Relaxed point defects in MgAs2 (I4122)

Each is one defect in a periodic cell, named by the atoms that it adds and removes. Nearby atoms may have rearranged, and its site needn't be the most stable one. Unless it was free, the lattice is the bulk crystal's, which may come from another functional.

One Mg vacancy (As32Mg15, charge -2), loosely relaxed in r2SCAN+rVV10:
47
Lattice="-7.8978 7.8978 0 -7.8978 -7.8978 0 -7.8978 0 9.1814" pbc="T T T"
As -7.487 -5.97 0.649
As -8.344 -1.967 0.564
As -7.449 1.968 0.565
As -8.301 5.966 0.637
Mg -11.92 0.016 1.176
Mg -3.883 -0.009 1.168
As -5.921 -4.379 1.689
As -9.87 -3.519 1.712
As -5.924 3.521 1.726
As -9.867 4.381 1.668
Mg -7.904 0.001 2.293
As -12.295 -5.925 2.874
As -11.401 -1.973 2.871
As -12.282 1.979 2.916
As -11.401 5.927 2.904
Mg -7.891 -4.019 3.42
Mg -7.918 4.021 3.42
As -13.854 0.396 3.938
As -17.729 -0.388 3.953
As -9.863 -0.432 4.03
As -5.934 0.433 4.022
Mg -11.857 -3.945 4.595
Mg -11.851 3.959 4.617
As -8.322 -1.996 5.138
As -7.478 1.998 5.14
As -16.253 -1.933 5.151
As -15.334 1.939 5.15
Mg -19.673 -0.004 5.693
Mg -11.925 0.009 5.695
As -13.832 -4.365 6.309
As -9.865 -3.532 6.293
As -13.829 3.505 6.338
As -9.86 4.403 6.329
Mg -15.802 0.003 6.891
Mg -7.9 -0.001 6.879
As -11.384 -1.963 7.436
As -20.207 1.967 7.438
As -19.311 -1.961 7.472
As -12.278 1.971 7.472
Mg -15.799 -4.033 8.085
Mg -15.811 4.023 8.076
As -17.786 -0.405 8.641
As -9.833 -0.44 8.622
As -21.75 0.442 8.615
As -13.798 0.41 8.625
Mg -11.856 -3.942 9.154
Mg -11.855 3.955 9.176

One Mg vacancy (As32Mg15, charge -1, atomic moments summing to 0.5 μB), relaxed in r2SCAN+rVV10:
47
Lattice="-7.8978 7.8978 0 -7.8978 -7.8978 0 -7.8978 0 9.1814" pbc="T T T"
As -7.467 -5.961 0.625
As -8.344 -1.975 0.569
As -7.448 1.964 0.561
As -8.297 5.976 0.592
Mg -11.913 -0.019 1.164
Mg -3.885 0.013 1.152
As -5.93 -4.388 1.712
As -9.872 -3.528 1.711
As -5.922 3.515 1.722
As -9.828 4.412 1.676
Mg -7.905 0.001 2.29
As -12.291 -5.925 2.87
As -11.408 -1.988 2.869
As -12.304 1.944 2.912
As -11.384 5.95 2.885
Mg -7.912 -4.003 3.424
Mg -7.884 4.025 3.438
As -17.735 -0.392 3.982
As -9.868 -0.444 4.017
As -13.873 0.416 3.995
As -5.933 0.443 4.023
Mg -11.855 -3.954 4.595
Mg -11.849 3.961 4.596
As -8.328 -1.994 5.145
As -7.478 2.001 5.141
As -16.26 -1.943 5.174
As -15.38 1.946 5.16
Mg -19.702 -0.007 5.716
Mg -11.866 0.015 5.723
As -13.823 -4.364 6.311
As -9.875 -3.52 6.299
As -13.84 3.509 6.307
As -9.878 4.389 6.329
Mg -15.804 -0.008 6.907
Mg -7.884 0.005 6.863
As -20.19 1.981 7.445
As -19.319 -1.97 7.475
As -11.394 -1.959 7.457
As -12.288 1.982 7.459
Mg -15.822 3.971 8.048
Mg -15.797 -4.011 8.066
As -17.785 -0.419 8.643
As -9.827 -0.423 8.606
As -21.734 0.446 8.602
As -13.798 0.414 8.614
Mg -11.853 -3.938 9.175
Mg -11.854 3.952 9.177

One As vacancy (As31Mg16, charge +1), relaxed in r2SCAN+rVV10:
47
Lattice="-7.8978 7.8978 0 -7.8978 -7.8978 0 -7.8978 0 9.1814" pbc="T T T"
Mg -11.869 3.925 0.006
As -8.365 5.91 0.544
As -8.364 -1.961 0.604
As -7.477 1.974 0.572
Mg -11.862 0.022 1.141
Mg -3.981 0.013 1.15
As -6.167 -4.889 1.309
As -9.906 -3.52 1.702
As -5.938 3.515 1.735
As -9.894 4.387 1.727
Mg -7.894 0.022 2.304
Mg -15.603 -0.312 2.41
As -12.327 2.055 2.793
As -12.294 -5.924 2.871
As -11.396 -1.946 2.868
As -11.405 5.952 2.88
Mg -7.951 -4.06 3.354
Mg -7.926 3.907 3.448
As -17.742 -0.402 4.019
As -9.839 -0.42 4.034
As -5.918 0.415 4.012
As -13.731 0.467 4.039
Mg -11.792 -3.938 4.552
Mg -11.86 3.991 4.59
As -15.323 1.978 5.145
As -16.21 -1.975 5.162
As -8.292 -1.976 5.162
As -7.428 1.97 5.183
Mg -19.756 -0.041 5.734
Mg -11.79 -0.01 5.777
As -13.732 -4.416 6.287
As -9.838 -3.529 6.294
As -13.814 3.534 6.315
As -9.846 4.354 6.309
Mg -15.821 0.04 6.877
Mg -7.947 0.103 6.97
As -19.304 -2 7.447
As -11.397 -2.004 7.458
As -20.221 1.895 7.529
As -12.291 1.976 7.457
Mg -15.602 -3.637 7.918
Mg -15.792 3.928 8.023
As -17.788 -0.439 8.598
As -9.906 -0.43 8.623
As -13.834 0.435 8.591
As -21.951 0.919 9.005
Mg -11.881 3.939 9.177

One As vacancy (As31Mg16, charge +3), loosely relaxed in r2SCAN+rVV10:
47
Lattice="-7.8978 7.8978 0 -7.8978 -7.8978 0 -7.8978 0 9.1814" pbc="T T T"
Mg -3.911 3.849 0.038
As -8.385 6.028 0.521
As -8.285 -1.902 0.625
As -7.487 2.079 0.59
As -6.062 -5.355 0.664
Mg -11.794 -0.179 1.2
Mg -4.078 0.055 1.164
As -9.765 -3.541 1.655
As -5.913 3.6 1.748
As -9.807 4.511 1.885
Mg -7.925 0.103 2.299
As -12.364 2.047 2.536
Mg -15.726 -0.388 2.553
As -12.293 -5.87 2.89
As -11.277 -2.045 2.941
As -11.428 6.044 2.911
Mg -7.825 3.981 3.522
Mg -8.33 -3.973 3.73
As -13.714 0.527 3.894
As -5.944 0.487 3.996
As -9.811 -0.425 4.077
As -17.81 -0.294 4.123
Mg -11.882 3.951 4.453
Mg -11.796 -3.974 4.644
As -15.269 1.988 5.111
As -16.243 -1.906 5.201
As -7.46 1.997 5.207
As -8.254 -1.897 5.298
Mg -19.963 -0.447 5.637
Mg -11.827 0.024 5.721
As -9.889 4.356 6.249
As -13.806 -4.397 6.312
As -13.752 3.531 6.262
As -9.816 -3.508 6.378
Mg -15.884 0.139 6.887
Mg -8.088 0.17 6.976
As -11.464 -1.974 7.444
As -19.288 -2.052 7.531
As -12.289 1.962 7.457
Mg -15.672 -3.433 7.821
As -20.42 2.01 7.788
Mg -15.629 4.056 8.03
As -17.778 -0.442 8.615
As -10.004 -0.376 8.644
As -13.893 0.493 8.598
As -21.873 0.292 8.831
Mg -19.092 3.892 9.048

One As vacancy (As31Mg16, charge -1), relaxed in r2SCAN+rVV10:
47
Lattice="-7.8978 7.8978 0 -7.8978 -7.8978 0 -7.8978 0 9.1814" pbc="T T T"
Mg -11.915 3.894 0.044
As -8.388 5.893 0.522
As -8.387 -1.946 0.622
As -7.484 1.973 0.572
Mg -11.914 0.054 1.101
Mg -3.989 -0.048 1.16
As -6.079 -4.175 1.62
As -9.928 -3.503 1.742
As -5.946 3.514 1.727
As -9.892 4.389 1.728
Mg -15.444 0.097 1.915
Mg -7.921 0.011 2.33
As -12.382 2.146 2.727
As -12.305 -5.935 2.862
As -11.48 -1.941 2.859
As -11.35 5.979 2.938
Mg -7.898 -3.899 3.417
Mg -7.924 3.933 3.462
As -17.592 -0.394 3.947
As -13.807 0.533 3.929
As -9.935 -0.408 4.028
As -5.91 0.394 4.022
Mg -11.916 -3.944 4.586
Mg -11.745 3.961 4.623
As -15.356 2.019 5.147
As -16.094 -1.975 5.163
As -8.419 -1.974 5.163
As -7.457 1.93 5.178
Mg -19.643 -0.013 5.704
Mg -11.917 -0.006 5.74
As -9.933 -3.543 6.297
As -13.806 3.551 6.306
As -13.806 -4.483 6.398
As -17.592 -3.557 6.378
Mg -15.822 0.017 6.864
Mg -7.898 -0.05 6.909
As -19.245 -2.032 7.39
As -11.479 -2.01 7.466
As -12.302 1.984 7.465
As -20.279 1.801 7.6
Mg -15.818 3.936 7.997
Mg -15.446 -4.045 8.408
As -17.789 -0.44 8.599
As -9.928 -0.446 8.585
As -13.843 0.434 8.598
As -21.874 0.224 8.704
Mg -11.887 3.996 9.167

One As vacancy (As31Mg16, charge -3), loosely relaxed in r2SCAN+rVV10:
47
Lattice="-7.8978 7.8978 0 -7.8978 -7.8978 0 -7.8978 0 9.1814" pbc="T T T"
Mg -3.993 -3.937 0.035
Mg -11.65 -3.734 0.436
As -8.106 -2.3 0.536
As -7.502 1.861 0.595
As -8.281 6.042 0.568
As -9.242 -4.586 1.097
Mg -3.89 0.046 1.129
Mg -11.862 -0.087 1.179
Mg -15.007 1.466 1.499
As -9.824 4.498 1.678
As -5.995 3.418 1.757
As -13.558 3.665 1.995
Mg -7.971 -0.222 2.273
As -11.76 -2.078 2.818
As -4.46 1.9 2.937
As -11.308 6.077 2.922
As -12.09 1.906 2.986
Mg -7.9 -3.955 3.329
Mg -7.945 3.954 3.467
As -10.049 -0.616 3.889
As -13.897 0.435 3.906
As -17.62 -0.281 4.003
As -5.974 0.309 4.039
Mg -12.018 4.066 4.489
Mg -11.948 -3.935 4.594
As -8.455 -2.067 5.08
As -16.187 -1.946 5.153
As -7.512 1.878 5.18
As -15.378 2.025 5.167
Mg -19.641 -0.057 5.739
Mg -11.928 0.085 5.678
As -9.88 4.361 6.179
As -9.947 -3.577 6.331
As -13.844 -4.509 6.387
As -13.844 3.547 6.377
Mg -7.821 -0.17 6.877
Mg -15.806 -0.008 6.893
As -11.451 -1.957 7.433
As -19.248 -2.074 7.497
As -20.206 1.855 7.544
As -12.28 2.05 7.533
Mg -15.95 -4.269 7.947
Mg -15.838 3.967 8.111
As -9.863 -0.411 8.544
As -13.788 0.407 8.58
As -21.731 0.265 8.655
As -17.649 -0.67 8.758

One As vacancy (As31Mg16, charge +2, atomic moments summing to 0.5 μB), relaxed in r2SCAN+rVV10:
47
Lattice="-7.8978 7.8978 0 -7.8978 -7.8978 0 -7.8978 0 9.1814" pbc="T T T"
Mg -11.79 3.926 0.008
As -8.396 5.899 0.536
As -8.332 -1.897 0.595
As -7.456 1.999 0.579
As -6.181 -5.029 1.219
Mg -11.861 -0.039 1.156
Mg -4.004 0.018 1.153
As -9.843 -3.496 1.655
As -5.922 3.551 1.733
As -9.9 4.394 1.766
Mg -7.895 0.062 2.323
Mg -15.632 -0.346 2.418
As -12.352 2.067 2.763
As -12.287 -5.897 2.867
As -11.337 -1.97 2.89
As -11.424 5.976 2.896
Mg -8.007 -4.028 3.432
Mg -7.912 3.913 3.453
As -17.748 -0.379 4.028
As -13.729 0.45 4.004
As -5.899 0.445 4.011
As -9.823 -0.417 4.056
Mg -11.799 -3.94 4.576
Mg -11.857 4.009 4.579
As -15.308 1.969 5.127
As -16.205 -1.958 5.153
As -8.29 -1.969 5.202
As -7.437 1.974 5.19
Mg -19.765 -0.086 5.733
Mg -11.797 -0.017 5.772
As -13.744 -4.43 6.306
As -9.833 -3.547 6.3
As -13.794 3.517 6.297
As -9.848 4.369 6.293
Mg -15.841 0.071 6.874
Mg -7.988 0.112 6.977
As -11.42 -2.023 7.444
As -19.297 -2.001 7.469
As -12.289 1.967 7.455
As -20.27 1.88 7.574
Mg -15.603 -3.515 7.866
Mg -15.768 3.935 8.012
As -17.792 -0.404 8.596
As -9.938 -0.447 8.622
As -13.844 0.438 8.588
As -21.954 0.772 8.987
Mg -11.858 3.918 9.176

One As vacancy (As31Mg16, charge -2, atomic moments summing to 0.4 μB), relaxed in r2SCAN+rVV10:
47
Lattice="-7.8978 7.8978 0 -7.8978 -7.8978 0 -7.8978 0 9.1814" pbc="T T T"
Mg -4.055 -4.001 0.06
As -8.345 -1.967 0.573
As -7.482 1.974 0.573
As -8.344 5.916 0.571
Mg -11.954 0.051 1.085
Mg -3.97 -0.048 1.164
As -6.137 -4.26 1.623
As -9.89 -3.505 1.711
As -5.937 3.513 1.722
As -9.907 4.364 1.724
Mg -15.457 0.244 1.9
Mg -7.92 -0.017 2.306
As -11.469 -1.959 2.831
As -12.371 2.091 2.776
As -12.296 -5.94 2.86
As -11.357 5.957 2.939
Mg -7.899 -3.914 3.43
Mg -7.928 3.941 3.449
As -17.603 -0.394 3.935
As -9.932 -0.423 4.007
As -5.922 0.4 4.021
As -13.822 0.475 3.967
Mg -11.889 -3.955 4.586
Mg -11.734 3.929 4.626
As -16.103 -1.975 5.164
As -8.394 -1.975 5.163
As -7.466 1.946 5.16
As -15.363 2.001 5.166
Mg -19.633 0.018 5.701
Mg -11.89 0.004 5.739
As -9.931 -3.529 6.319
As -13.819 3.547 6.306
As -13.822 -4.424 6.358
As -17.603 -3.557 6.392
Mg -15.827 0.007 6.877
Mg -7.901 -0.035 6.896
As -19.254 -2.01 7.389
As -11.468 -1.992 7.494
As -20.269 1.858 7.549
As -12.296 1.988 7.467
Mg -15.817 3.966 8.02
Mg -15.457 -4.191 8.424
As -17.806 -0.415 8.603
As -9.891 -0.445 8.616
As -13.837 0.434 8.605
As -21.933 0.312 8.701
Mg -19.764 -3.904 9.163

One As vacancy (As31Mg16, charge -4, atomic moments summing to 0.5 μB), loosely relaxed in r2SCAN+rVV10:
47
Lattice="-7.8978 7.8978 0 -7.8978 -7.8978 0 -7.8978 0 9.1814" pbc="T T T"
Mg -4.032 -3.951 0.032
Mg -11.418 -3.768 0.513
As -8.06 -1.998 0.549
As -8.309 6.021 0.522
As -7.41 1.971 0.588
As -9.451 -5.42 1.063
Mg -11.861 -0.096 1.191
Mg -3.509 0.436 1.161
Mg -15.135 1.146 1.525
As -9.854 4.497 1.685
As -5.86 -4.301 1.807
As -5.926 3.507 1.814
Mg -7.928 -0.063 2.283
As -11.598 -2.124 2.795
As -12.193 2.004 2.882
As -11.34 6.117 2.861
Mg -8.224 -3.967 2.972
As -12.415 -5.957 3.086
Mg -7.95 3.976 3.483
As -10 -0.59 3.908
As -13.869 0.468 3.912
As -17.648 -0.307 4.061
As -6.042 0.353 4.128
Mg -11.901 4.084 4.512
Mg -12.084 -3.85 4.69
As -8.436 -2.144 4.997
As -15.384 2.05 5.085
As -16.188 -1.94 5.201
As -7.612 1.907 5.248
Mg -11.893 0.078 5.694
Mg -19.675 -0.064 5.786
As -9.938 -3.654 6.253
As -13.844 3.581 6.282
As -9.8 4.349 6.299
As -13.956 -4.514 6.509
Mg -7.789 -0.235 6.827
Mg -15.699 0.056 6.907
As -11.476 -2.064 7.358
As -12.257 2.116 7.45
As -19.208 -2.063 7.557
As -20.25 1.844 7.553
Mg -15.813 3.981 8.037
Mg -15.958 -4.241 8.321
As -9.892 -0.516 8.412
As -21.704 0.168 8.634
As -13.674 0.477 8.638
As -17.636 -0.519 8.726

One interstitial Mg atom (As32Mg17, charge +2), relaxed in r2SCAN+rVV10:
49
Lattice="-7.8978 7.8978 0 -7.8978 -7.8978 0 -7.8978 0 9.1814" pbc="T T T"
As -7.37 -5.856 0.485
As -8.333 -2.034 0.577
As -7.53 1.974 0.608
As -8.279 5.954 0.687
Mg -4.007 -0.026 1.13
Mg -11.713 0.085 1.106
As -5.882 -4.335 1.713
As -9.894 -3.559 1.709
As -9.901 4.41 1.681
As -5.937 3.477 1.757
Mg -7.86 -0.081 2.303
Mg -16.135 0.394 2.256
As -12.274 1.998 2.848
As -12.276 -5.949 2.876
Mg -14.2 -1.975 2.863
As -11.407 -1.975 2.863
As -11.433 5.922 2.861
Mg -7.861 -3.87 3.421
Mg -8.239 3.552 3.468
As -17.799 -0.463 4.042
As -9.892 -0.391 4.015
As -5.881 0.381 4.011
As -13.834 0.472 3.967
Mg -11.715 -4.036 4.618
Mg -11.906 3.974 4.592
As -16.178 -2.007 5.036
As -8.335 -1.919 5.149
As -15.43 1.974 5.116
As -7.37 1.903 5.237
Mg -11.863 0.023 5.748
Mg -19.751 -0.041 5.773
As -9.792 4.29 6.206
As -13.737 -4.389 6.286
As -13.881 3.509 6.292
As -9.831 -3.441 6.357
Mg -15.791 -0.041 6.819
Mg -7.832 -0.032 6.949
As -19.237 -2.068 7.386
As -11.338 -1.884 7.519
As -20.096 1.973 7.453
As -12.357 1.974 7.454
Mg -15.731 -3.92 7.956
Mg -15.79 3.989 8.086
As -17.727 -0.513 8.549
As -21.635 0.437 8.62
As -13.881 0.437 8.613
As -9.791 -0.342 8.698
Mg -11.853 -3.911 9.132
Mg -11.865 3.925 9.158

One interstitial Mg atom (As32Mg17, charge +1, atomic moments summing to 0.4 μB), relaxed in r2SCAN+rVV10:
49
Lattice="-7.8978 7.8978 0 -7.8978 -7.8978 0 -7.8978 0 9.1814" pbc="T T T"
As -7.376 -5.857 0.489
As -8.323 -2.047 0.566
As -7.554 1.928 0.569
As -8.297 5.967 0.685
Mg -4.01 -0.013 1.129
Mg -11.722 0.052 1.123
As -5.882 -4.335 1.713
As -9.858 -3.616 1.685
As -5.963 3.461 1.75
As -9.906 4.409 1.683
Mg -7.864 -0.086 2.297
Mg -16.103 0.369 2.263
As -12.273 1.988 2.85
As -12.272 -5.94 2.875
Mg -14.149 -1.976 2.863
As -11.374 -1.975 2.862
As -11.443 5.922 2.862
Mg -7.864 -3.865 3.426
Mg -8.206 3.577 3.461
As -17.803 -0.462 4.04
As -9.858 -0.336 4.038
As -5.882 0.383 4.01
As -13.862 0.487 3.975
Mg -11.724 -4.003 4.602
Mg -11.909 3.959 4.594
As -16.196 -2.022 5.038
As -8.324 -1.905 5.158
As -7.377 1.905 5.234
As -15.454 2.02 5.155
Mg -11.874 0.019 5.727
Mg -19.753 -0.04 5.778
As -9.821 4.29 6.222
As -13.726 -4.386 6.288
As -9.821 -3.449 6.346
As -13.873 3.524 6.322
Mg -15.795 -0.041 6.807
Mg -7.839 -0.027 6.957
As -19.252 -2.054 7.412
As -11.354 -1.896 7.493
As -20.084 1.973 7.453
As -12.335 1.974 7.453
Mg -15.738 -3.925 7.949
Mg -15.796 3.987 8.097
As -17.718 -0.502 8.559
As -21.623 0.433 8.617
As -13.872 0.423 8.583
As -9.82 -0.344 8.683
Mg -11.856 -3.91 9.127
Mg -11.874 3.929 9.178

One interstitial As atom (As33Mg16, charge +1), relaxed in r2SCAN+rVV10:
49
Lattice="-7.8978 7.8978 0 -7.8978 -7.8978 0 -7.8978 0 9.1814" pbc="T T T"
Mg -11.858 3.897 0.029
As -8.31 -1.933 0.52
As -7.519 1.995 0.495
As -7.478 -5.936 0.604
As -8.405 5.899 0.561
Mg -12.041 -0.176 1.138
Mg -3.964 0.016 1.181
As -5.818 3.506 1.491
As -9.752 -3.591 1.634
As -9.894 4.354 1.739
As -13.811 3.464 1.769
Mg -15.8 -0.007 2.308
Mg -7.885 0.03 2.256
As -13.727 -1.989 2.776
As -12.265 -5.85 2.858
As -11.119 -1.975 2.873
As -12.274 1.889 2.863
As -11.435 5.915 2.869
Mg -7.85 3.998 3.421
Mg -7.868 -3.971 3.481
As -17.802 -0.42 4.007
As -5.917 0.492 3.956
As -9.755 -0.355 4.118
As -13.759 0.42 4.175
Mg -11.852 3.911 4.548
Mg -12.009 -3.799 4.584
As -7.481 2.006 5.108
As -16.319 -1.967 5.19
As -8.303 -2.012 5.22
As -15.415 1.951 5.228
Mg -19.77 0.049 5.707
Mg -11.766 -0.026 5.833
As -13.878 -4.366 6.343
As -9.893 -3.558 6.272
As -13.811 3.491 6.286
As -9.95 4.408 6.339
Mg -15.813 -0.043 6.937
Mg -7.962 0.035 6.867
As -12.343 -5.911 7.447
As -12.292 1.959 7.445
As -11.445 -2.044 7.469
As -19.365 -1.9 7.461
Mg -15.852 -3.961 8.037
Mg -15.786 3.996 7.972
As -21.777 0.44 8.545
As -9.931 -0.456 8.594
As -13.819 0.442 8.616
As -17.806 -0.39 8.655
Mg -19.604 -3.961 9.046

One interstitial As atom (As33Mg16, charge +3), loosely relaxed in r2SCAN+rVV10:
49
Lattice="-7.8978 7.8978 0 -7.8978 -7.8978 0 -7.8978 0 9.1814" pbc="T T T"
As -7.411 -5.946 0.51
As -7.539 1.912 0.519
As -8.292 -2.109 0.585
As -8.355 5.894 0.758
Mg -4.197 -0.172 1.128
Mg -11.832 -0.134 1.137
As -5.945 3.462 1.614
As -9.853 -3.648 1.72
As -13.781 3.45 1.697
As -9.942 4.343 1.76
Mg -9.326 -6.447 2.253
Mg -7.955 -0.06 2.27
As -12.33 1.848 2.835
As -4.409 1.939 2.818
As -11.406 -2.098 2.892
As -14.748 -1.647 2.912
As -11.52 5.855 2.879
Mg -7.714 -3.682 3.421
Mg -8.056 3.585 3.374
As -18.012 -0.373 4.002
As -9.94 -0.438 3.987
As -5.937 0.376 3.962
As -13.878 0.46 4.14
Mg -11.834 3.82 4.553
Mg -11.731 -4.063 4.651
As -16.277 -1.687 5.028
As -15.537 2.034 5.054
As -8.36 -1.875 5.21
As -7.373 1.936 5.213
Mg -19.922 -0.147 5.801
Mg -11.836 -0.097 5.8
As -9.669 4.306 6.063
As -13.881 3.509 6.22
As -13.698 -4.437 6.33
As -9.819 -3.425 6.418
Mg -15.949 0.224 6.916
Mg -7.939 0.051 6.968
As -19.163 -2.161 7.32
As -12.364 1.942 7.373
As -20.129 1.858 7.5
As -11.322 -1.9 7.655
Mg -15.702 -3.989 7.96
Mg -15.726 3.963 8.065
As -13.89 0.393 8.504
As -17.752 -0.608 8.616
As -21.707 0.323 8.632
As -9.797 -0.305 8.861
Mg -11.798 3.851 9.103
Mg -19.738 3.878 9.153

One interstitial As atom (As33Mg16, charge -1), relaxed in r2SCAN+rVV10:
49
Lattice="-7.8978 7.8978 0 -7.8978 -7.8978 0 -7.8978 0 9.1814" pbc="T T T"
As -8.218 -1.87 0.422
As -8.51 6.041 0.41
As -7.469 2.099 0.523
As -7.485 -5.939 0.654
Mg -12.176 -0.394 1.22
Mg -4.01 0.056 1.194
As -5.757 3.596 1.503
As -9.895 4.429 1.645
As -9.56 -3.533 1.651
As -13.747 3.428 1.788
Mg -7.786 0.062 2.196
Mg -15.796 -0.134 2.314
As -14 -1.999 2.848
As -12.203 1.832 2.846
As -12.202 -5.784 2.88
As -10.952 -1.969 2.867
As -11.443 5.922 2.865
Mg -7.91 4.071 3.414
Mg -7.786 -4.012 3.53
As -5.847 0.516 3.935
As -17.79 -0.481 4.078
As -9.553 -0.41 4.08
As -13.67 0.349 4.206
Mg -12.177 -3.557 4.503
Mg -11.907 3.889 4.531
As -7.479 1.987 5.073
As -15.365 1.853 5.205
As -16.404 -2.091 5.314
As -8.215 -2.079 5.305
Mg -19.755 0.029 5.755
Mg -11.562 0.078 5.764
As -9.953 -3.596 6.217
As -13.9 -4.394 6.325
As -13.844 3.472 6.291
As -10.1 4.365 6.46
Mg -7.969 0.03 6.869
Mg -15.85 -0.1 6.963
As -11.566 -2.053 7.313
As -12.366 -5.925 7.453
As -12.289 1.972 7.452
As -19.465 -1.896 7.591
Mg -15.85 4.051 7.943
Mg -15.864 -3.98 8.04
As -10.103 -0.414 8.445
As -21.8 0.444 8.583
As -13.846 0.477 8.619
As -17.851 -0.355 8.687
Mg -19.446 -4.033 9.131
Mg -11.859 -3.979 9.149

One interstitial As atom (As33Mg16, charge -3), relaxed in r2SCAN+rVV10:
49
Lattice="-7.8978 7.8978 0 -7.8978 -7.8978 0 -7.8978 0 9.1814" pbc="T T T"
Mg -11.821 -3.993 0.083
As -8.239 -1.951 0.428
As -7.548 1.711 0.367
As -8.458 5.927 0.469
As -7.465 -5.952 0.612
Mg -4.01 0.034 1.127
Mg -12.092 -0.292 1.273
As -9.596 -3.681 1.546
As -6.049 3.384 1.523
As -13.776 3.488 1.741
As -9.892 4.372 1.718
Mg -15.628 -0.217 2.306
Mg -7.845 -0.058 2.257
As -12.3 -5.855 2.819
As -13.649 -1.962 2.878
As -10.961 -1.987 2.853
As -12.299 1.9 2.91
As -11.453 5.921 2.862
Mg -7.721 4.172 3.416
Mg -7.839 -3.895 3.466
As -17.793 -0.424 4.006
As -5.883 0.453 3.982
As -9.61 -0.284 4.17
As -13.957 0.563 4.202
Mg -12.091 -3.661 4.455
Mg -11.91 3.912 4.599
As -7.469 1.997 5.108
As -16.358 -1.981 5.253
As -8.244 -2.002 5.293
As -15.463 2.249 5.37
Mg -11.829 0.04 5.638
Mg -19.749 -0.028 5.769
As -9.943 -3.544 6.246
As -13.816 -4.368 6.32
As -9.99 4.363 6.378
As -13.769 3.649 6.481
Mg -15.894 0.086 6.888
Mg -7.934 0.055 6.897
As -11.52 -1.952 7.351
As -20.19 1.975 7.449
As -12.207 1.975 7.45
As -19.408 -1.995 7.556
Mg -15.832 -4.009 8.007
Mg -15.899 3.859 8.015
As -13.766 0.302 8.427
As -9.989 -0.419 8.528
As -21.707 0.417 8.579
As -17.836 -0.404 8.663
Mg -11.848 -3.922 9.135

One interstitial As atom (As33Mg16, charge +2, atomic moments summing to 0.5 μB), loosely relaxed in r2SCAN+rVV10:
49
Lattice="-7.8978 7.8978 0 -7.8978 -7.8978 0 -7.8978 0 9.1814" pbc="T T T"
Mg -11.777 3.884 0.031
As -7.433 -5.864 0.524
As -7.47 1.938 0.545
As -8.321 -2.014 0.588
As -8.362 5.912 0.611
Mg -4.229 -0.252 1.145
Mg -12.008 -0.222 1.169
As -5.814 3.411 1.603
As -9.798 -3.63 1.73
As -13.772 3.486 1.733
As -9.832 4.335 1.775
Mg -9.303 -6.656 2.221
Mg -7.964 0.015 2.299
As -14.444 -1.466 2.372
As -12.222 -6.014 2.848
As -12.326 1.846 2.846
As -11.335 -2.12 2.934
As -11.442 5.81 2.9
Mg -7.755 4.017 3.417
Mg -7.734 -3.77 3.487
As -9.901 -0.452 4.033
As -13.908 0.393 4.036
As -5.916 0.376 3.985
As -17.881 -0.514 4.086
Mg -11.844 3.797 4.575
Mg -11.762 -4.074 4.667
As -15.556 1.919 5.064
As -7.431 1.988 5.087
As -16.306 -2 5.204
As -8.356 -1.921 5.259
Mg -11.887 -0.113 5.746
Mg -19.832 -0.069 5.8
As -13.929 3.447 6.18
As -13.81 -4.363 6.277
As -9.94 4.328 6.333
As -9.862 -3.449 6.442
Mg -15.956 0.002 6.895
Mg -7.968 0.111 6.895
As -12.389 1.912 7.345
As -20.194 1.982 7.448
As -19.373 -2.029 7.507
As -11.377 -1.903 7.637
Mg -15.782 -3.918 7.981
Mg -15.74 3.929 8.038
As -13.902 0.376 8.505
As -21.753 0.446 8.568
As -17.834 -0.502 8.698
As -9.837 -0.287 8.798
Mg -11.723 3.803 9.09

One interstitial As atom (As33Mg16, charge -2, atomic moments summing to 0.5 μB), relaxed in r2SCAN+rVV10:
49
Lattice="-7.8978 7.8978 0 -7.8978 -7.8978 0 -7.8978 0 9.1814" pbc="T T T"
As -8.182 -1.964 0.41
As -7.451 1.86 0.456
As -8.42 5.942 0.486
As -7.412 -5.994 0.571
Mg -3.986 0.013 1.131
Mg -12.085 -0.285 1.337
As -9.473 -3.816 1.439
As -5.924 3.41 1.578
As -13.753 3.468 1.706
As -9.842 4.368 1.736
Mg -7.918 -0.031 2.234
Mg -15.642 -0.159 2.306
As -11.046 -2.296 2.645
As -12.288 -5.916 2.872
As -12.302 1.92 2.935
As -11.42 5.915 2.852
As -13.576 -1.683 3.308
Mg -7.794 -3.873 3.438
Mg -7.621 4.266 3.409
As -9.881 -0.508 3.93
As -17.797 -0.402 3.992
As -5.955 0.437 3.986
As -14.051 0.719 4.254
Mg -12.035 -3.752 4.549
Mg -11.889 3.933 4.594
As -7.507 2.022 5.084
As -8.359 -1.956 5.193
As -16.358 -1.945 5.256
As -15.651 2.312 5.413
Mg -11.991 -0.104 5.579
Mg -19.774 -0.037 5.728
As -13.844 -4.419 6.337
As -9.944 -3.507 6.285
As -13.817 3.654 6.428
As -9.981 4.391 6.366
Mg -15.892 0.083 6.913
Mg -7.906 0.052 6.872
As -11.514 -1.927 7.429
As -20.169 1.948 7.431
As -12.249 1.977 7.358
As -19.37 -1.955 7.556
Mg -15.863 -4.049 8.002
Mg -15.889 3.906 8.03
As -13.77 0.378 8.463
As -9.941 -0.398 8.56
As -21.66 0.37 8.563
As -17.811 -0.42 8.722
Mg -19.699 3.944 9.148
Mg -19.641 -4.024 9.179
